Relaxed structures: Pnnm OsAs2(010) on R3m InSe(0001)

6 cells of OsAs2(010) on 7 of InSe(0001), with [103] along [41-50]; the film is strained by +1.5% and −1.7% in the plane and +0.6% along its normal. The learned potential PET-MAD placed the film on the substrate, for up to three pairs of terminations. DFT then relaxed up to 6 Å on each side of the interface, with the rest of the substrate held and the rest of the film rigid, and the same atoms of each slab alone.

The interface (96 As, 42 In, 48 Os and 42 Se atoms), relaxed in r2SCAN+rVV10:
228
Lattice="-2.011 10.4495 0 -8.044 -6.9663 0 0 0 64" pbc="T T F"
Se -8.039 -6.96 7.639
Se -6.028 -3.477 7.639
Se -8.039 0.006 7.639
Se -4.017 0.006 7.639
Se -6.028 3.489 7.639
Se -2.006 3.489 7.639
Se -4.017 6.972 7.639
In -8.039 -4.638 8.912
In -6.028 -1.155 8.912
In -2.006 -1.155 8.912
In -8.039 2.328 8.912
In -4.017 2.328 8.912
In -6.028 5.812 8.912
In -2.006 5.812 8.912
In -8.044 -4.644 11.708
In -6.033 -1.161 11.708
In -2.011 -1.161 11.708
In -8.044 2.322 11.708
In -4.022 2.322 11.708
In -6.033 5.805 11.708
In -2.011 5.805 11.708
Se -6.033 -3.483 12.978
Se -8.044 0 12.978
Se -4.022 0 12.978
Se 0 0 12.978
Se -6.033 3.483 12.978
Se -2.011 3.483 12.978
Se -4.022 6.966 12.978
Se -8.044 -4.644 16.083
Se -6.033 -1.161 16.083
Se -2.011 -1.161 16.083
Se -8.044 2.322 16.083
Se -4.022 2.322 16.083
Se -6.033 5.805 16.083
Se -2.011 5.805 16.083
In -8.044 -2.322 17.352
In -4.022 -2.322 17.352
In -6.033 1.161 17.352
In -2.011 1.161 17.352
In -8.044 4.644 17.352
In -4.022 4.644 17.352
In -2.011 8.127 17.352
In -8.044 -2.322 20.14
In -4.022 -2.322 20.14
In -6.033 1.161 20.14
In -2.011 1.161 20.14
In -8.044 4.644 20.14
In -4.022 4.644 20.14
In -2.011 8.127 20.14
Se -8.044 -4.644 21.411
Se -6.033 -1.161 21.411
Se -2.011 -1.161 21.411
Se -8.044 2.322 21.411
Se -4.022 2.322 21.411
Se -6.033 5.805 21.411
Se -2.011 5.805 21.411
Se -8.044 -2.322 24.515
Se -4.022 -2.322 24.515
Se -6.033 1.161 24.515
Se -2.011 1.161 24.515
Se -8.044 4.644 24.515
Se -4.022 4.644 24.515
Se -2.011 8.127 24.515
In -4.022 0.004 25.75
In -6.04 -3.484 25.776
In -8.049 -0.004 25.797
In -6.037 3.491 25.755
In -2.004 3.482 25.793
In -4.014 6.963 25.764
In -2.01 10.447 25.808
In -4.015 0.022 28.501
In -6.046 3.516 28.517
In -3.984 6.935 28.53
In -6.057 -3.492 28.56
In -8.054 -0.015 28.608
In -1.996 3.461 28.595
In -2.008 10.431 28.632
Se -3.997 -2.323 29.712
Se -6.012 1.2 29.77
Se -4.032 4.616 29.806
Se -8.034 -2.335 29.907
Se -2.048 1.131 29.857
Se -8.023 4.661 29.874
Se -2.031 8.093 29.897
As -6.355 0.267 32.934
As -0.286 1.45 32.894
As -8.338 2.61 32.892
As -2.314 3.774 32.888
As -4.343 6.128 32.906
As -4.353 -2.023 32.961
Os -8.093 -3.261 33.928
Os -4.069 0.233 33.945
Os -6.075 2.546 33.925
Os -8.081 4.867 33.932
Os -2.071 6.03 33.926
Os -4.075 8.367 33.943
As -7.74 -0.916 34.644
As -1.689 0.264 34.62
As -3.699 2.581 34.621
As -5.711 4.894 34.626
As -1.693 8.381 34.619
As -5.729 -3.241 34.653
As -4.705 -0.32 36.109
As -6.712 1.998 36.096
As -0.68 3.162 36.098
As -8.72 4.321 36.1
As -2.693 5.485 36.096
As -4.705 7.809 36.107
Os -5.027 -2.632 36.935
Os -7.039 -0.309 36.932
Os -0.998 0.856 36.923
Os -9.043 2.016 36.922
Os -3.01 3.179 36.923
Os -5.022 5.499 36.925
As -7.343 -2.605 37.766
As -3.316 0.881 37.764
As -5.328 3.2 37.76
As -7.339 5.52 37.765
As -1.31 6.686 37.763
As -3.316 9.009 37.763
As -4.342 -2.028 39.196
As -6.353 0.294 39.196
As -0.32 1.455 39.196
As -8.364 2.616 39.196
As -2.331 3.777 39.196
As -4.342 6.099 39.196
Os -8.033 -3.212 40.032
Os -4.011 0.271 40.032
Os -6.022 2.593 40.032
Os -8.033 4.915 40.032
Os -2 6.076 40.032
Os -4.011 8.399 40.032
As -5.698 -3.232 40.871
As -7.709 -0.91 40.871
As -1.676 0.251 40.871
As -3.687 2.573 40.871
As -5.698 4.895 40.871
As -1.676 8.378 40.871
As -4.694 -0.33 42.309
As -6.705 1.992 42.309
As -0.672 3.153 42.309
As -8.716 4.314 42.309
As -2.683 5.475 42.309
As -4.694 7.797 42.309
Os -5.016 -2.635 43.149
Os -7.027 -0.312 43.149
Os -0.994 0.849 43.149
Os -9.038 2.01 43.149
Os -3.005 3.171 43.149
Os -5.016 5.493 43.149
As -7.356 -2.615 43.984
As -3.334 0.869 43.984
As -5.345 3.191 43.984
As -7.356 5.513 43.984
As -1.323 6.674 43.984
As -3.334 8.996 43.984
As -4.342 -2.028 45.427
As -6.353 0.294 45.427
As -0.32 1.455 45.427
As -8.364 2.616 45.427
As -2.331 3.777 45.427
As -4.342 6.099 45.427
Os -8.033 -3.212 46.264
Os -4.011 0.271 46.264
Os -6.022 2.593 46.264
Os -8.033 4.915 46.264
Os -2 6.076 46.264
Os -4.011 8.399 46.264
As -5.698 -3.232 47.103
As -7.709 -0.91 47.103
As -1.676 0.251 47.103
As -3.687 2.573 47.103
As -5.698 4.895 47.103
As -1.676 8.378 47.103
As -4.694 -0.33 48.541
As -6.705 1.992 48.541
As -0.672 3.153 48.541
As -8.716 4.314 48.541
As -2.683 5.475 48.541
As -4.694 7.797 48.541
Os -5.016 -2.635 49.381
Os -7.027 -0.312 49.381
Os -0.994 0.849 49.381
Os -9.038 2.01 49.381
Os -3.005 3.171 49.381
Os -5.016 5.493 49.381
As -7.356 -2.615 50.216
As -3.334 0.869 50.216
As -5.345 3.191 50.216
As -7.356 5.513 50.216
As -1.323 6.674 50.216
As -3.334 8.996 50.216
As -4.312 -2.014 51.64
As -6.323 0.308 51.64
As -0.29 1.469 51.64
As -8.334 2.63 51.64
As -2.301 3.791 51.64
As -4.312 6.114 51.64
Os -8.042 -3.21 52.484
Os -4.02 0.273 52.484
Os -6.031 2.595 52.484
Os -8.042 4.917 52.484
Os -2.009 6.078 52.484
Os -4.02 8.4 52.484
As -5.703 -3.218 53.298
As -7.714 -0.896 53.298
As -1.681 0.265 53.298
As -3.692 2.587 53.298
As -5.703 4.909 53.298
As -1.681 8.393 53.298
As -4.728 -0.341 54.785
As -6.739 1.981 54.785
As -0.706 3.142 54.785
As -8.75 4.303 54.785
As -2.717 5.464 54.785
As -4.728 7.786 54.785
Os -5.09 -2.686 55.473
Os -7.101 -0.364 55.473
Os -1.068 0.797 55.473
Os -9.112 1.958 55.473
Os -3.079 3.119 55.473
Os -5.09 5.441 55.473
As -7.349 -2.616 56.5
As -3.326 0.868 56.5
As -5.338 3.19 56.5
As -7.349 5.512 56.5
As -1.315 6.673 56.5
As -3.326 8.995 56.5

The strained slab of Pnnm OsAs2(010) alone (96 As and 48 Os atoms), relaxed in r2SCAN+rVV10:
144
Lattice="-2.011 10.4495 0 -8.044 -6.9663 0 0 0 38.4" pbc="T T F"
As -4.309 -2.022 7.391
As -6.32 0.3 7.391
As -0.287 1.461 7.39
As -8.331 2.622 7.39
As -2.298 3.783 7.39
As -4.309 6.105 7.391
Os -8.073 -3.252 8.436
Os -4.051 0.231 8.437
Os -6.062 2.553 8.436
Os -8.073 4.875 8.436
Os -2.04 6.036 8.436
Os -4.051 8.358 8.436
As -5.691 -3.22 9.117
As -7.702 -0.898 9.117
As -1.669 0.263 9.117
As -3.68 2.586 9.117
As -5.691 4.908 9.117
As -1.669 8.391 9.117
As -4.681 -0.315 10.6
As -6.692 2.007 10.6
As -0.659 3.168 10.6
As -8.703 4.329 10.6
As -2.67 5.49 10.6
As -4.681 7.812 10.6
Os -5.002 -2.622 11.422
Os -7.013 -0.3 11.422
Os -0.98 0.861 11.422
Os -9.024 2.022 11.422
Os -2.991 3.183 11.422
Os -5.002 5.505 11.422
As -7.318 -2.596 12.26
As -9.329 -0.274 12.26
As -3.296 0.887 12.26
As -5.307 3.209 12.26
As -7.318 5.531 12.26
As -3.296 9.014 12.26
As -4.322 -2.022 13.69
As -6.333 0.3 13.69
As -0.3 1.461 13.69
As -8.344 2.622 13.69
As -2.311 3.783 13.69
As -4.322 6.105 13.69
Os -8.013 -3.206 14.527
Os -3.991 0.277 14.527
Os -6.002 2.599 14.527
Os -8.013 4.922 14.527
Os -1.98 6.083 14.527
Os -3.991 8.405 14.527
As -5.678 -3.226 15.366
As -7.689 -0.904 15.366
As -1.656 0.257 15.366
As -3.667 2.579 15.366
As -5.678 4.901 15.366
As -1.656 8.384 15.366
As -4.675 -0.324 16.804
As -6.686 1.998 16.804
As -0.653 3.159 16.804
As -8.697 4.32 16.804
As -2.664 5.481 16.804
As -4.675 7.803 16.804
Os -4.996 -2.628 17.643
Os -7.007 -0.306 17.643
Os -0.974 0.855 17.643
Os -9.018 2.016 17.643
Os -2.985 3.177 17.643
Os -4.996 5.499 17.643
As -7.336 -2.608 18.479
As -3.314 0.875 18.479
As -5.325 3.197 18.479
As -7.336 5.519 18.479
As -1.303 6.68 18.479
As -3.314 9.002 18.479
As -4.322 -2.022 19.922
As -6.333 0.3 19.922
As -0.3 1.461 19.922
As -8.344 2.622 19.922
As -2.311 3.783 19.922
As -4.322 6.105 19.922
Os -8.013 -3.206 20.759
Os -3.991 0.277 20.759
Os -6.002 2.599 20.759
Os -8.013 4.922 20.759
Os -1.98 6.083 20.759
Os -3.991 8.405 20.759
As -5.678 -3.226 21.597
As -7.689 -0.904 21.597
As -1.656 0.257 21.597
As -3.667 2.579 21.597
As -5.678 4.901 21.597
As -1.656 8.384 21.597
As -4.675 -0.324 23.036
As -6.686 1.998 23.036
As -0.653 3.159 23.036
As -8.697 4.32 23.036
As -2.664 5.481 23.036
As -4.675 7.803 23.036
Os -4.996 -2.628 23.875
Os -7.007 -0.306 23.875
Os -0.974 0.855 23.875
Os -9.018 2.016 23.875
Os -2.985 3.177 23.875
Os -4.996 5.499 23.875
As -7.336 -2.608 24.711
As -3.314 0.875 24.711
As -5.325 3.197 24.711
As -7.336 5.519 24.711
As -1.303 6.68 24.711
As -3.314 9.002 24.711
As -8.314 -5.491 26.135
As -4.292 -2.008 26.135
As -6.303 0.314 26.135
As -8.314 2.636 26.135
As -2.281 3.797 26.135
As -4.292 6.12 26.135
Os -8.022 -3.204 26.978
Os -4 0.279 26.978
Os -6.011 2.601 26.978
Os -8.022 4.923 26.978
Os -1.989 6.084 26.978
Os -4 8.406 26.978
As -5.683 -3.212 27.793
As -7.694 -0.89 27.793
As -1.661 0.271 27.793
As -3.672 2.593 27.793
As -5.683 4.915 27.793
As -1.661 8.399 27.793
As -4.708 -0.335 29.28
As -6.719 1.987 29.28
As -0.686 3.148 29.28
As -8.73 4.309 29.28
As -2.697 5.47 29.28
As -4.708 7.792 29.28
Os -5.07 -2.68 29.968
Os -7.081 -0.358 29.968
Os -1.048 0.803 29.968
Os -9.092 1.964 29.968
Os -3.059 3.125 29.968
Os -5.07 5.448 29.968
As -7.329 -2.61 30.994
As -3.307 0.874 30.994
As -5.318 3.196 30.994
As -7.329 5.518 30.994
As -1.296 6.679 30.994
As -3.307 9.001 30.994
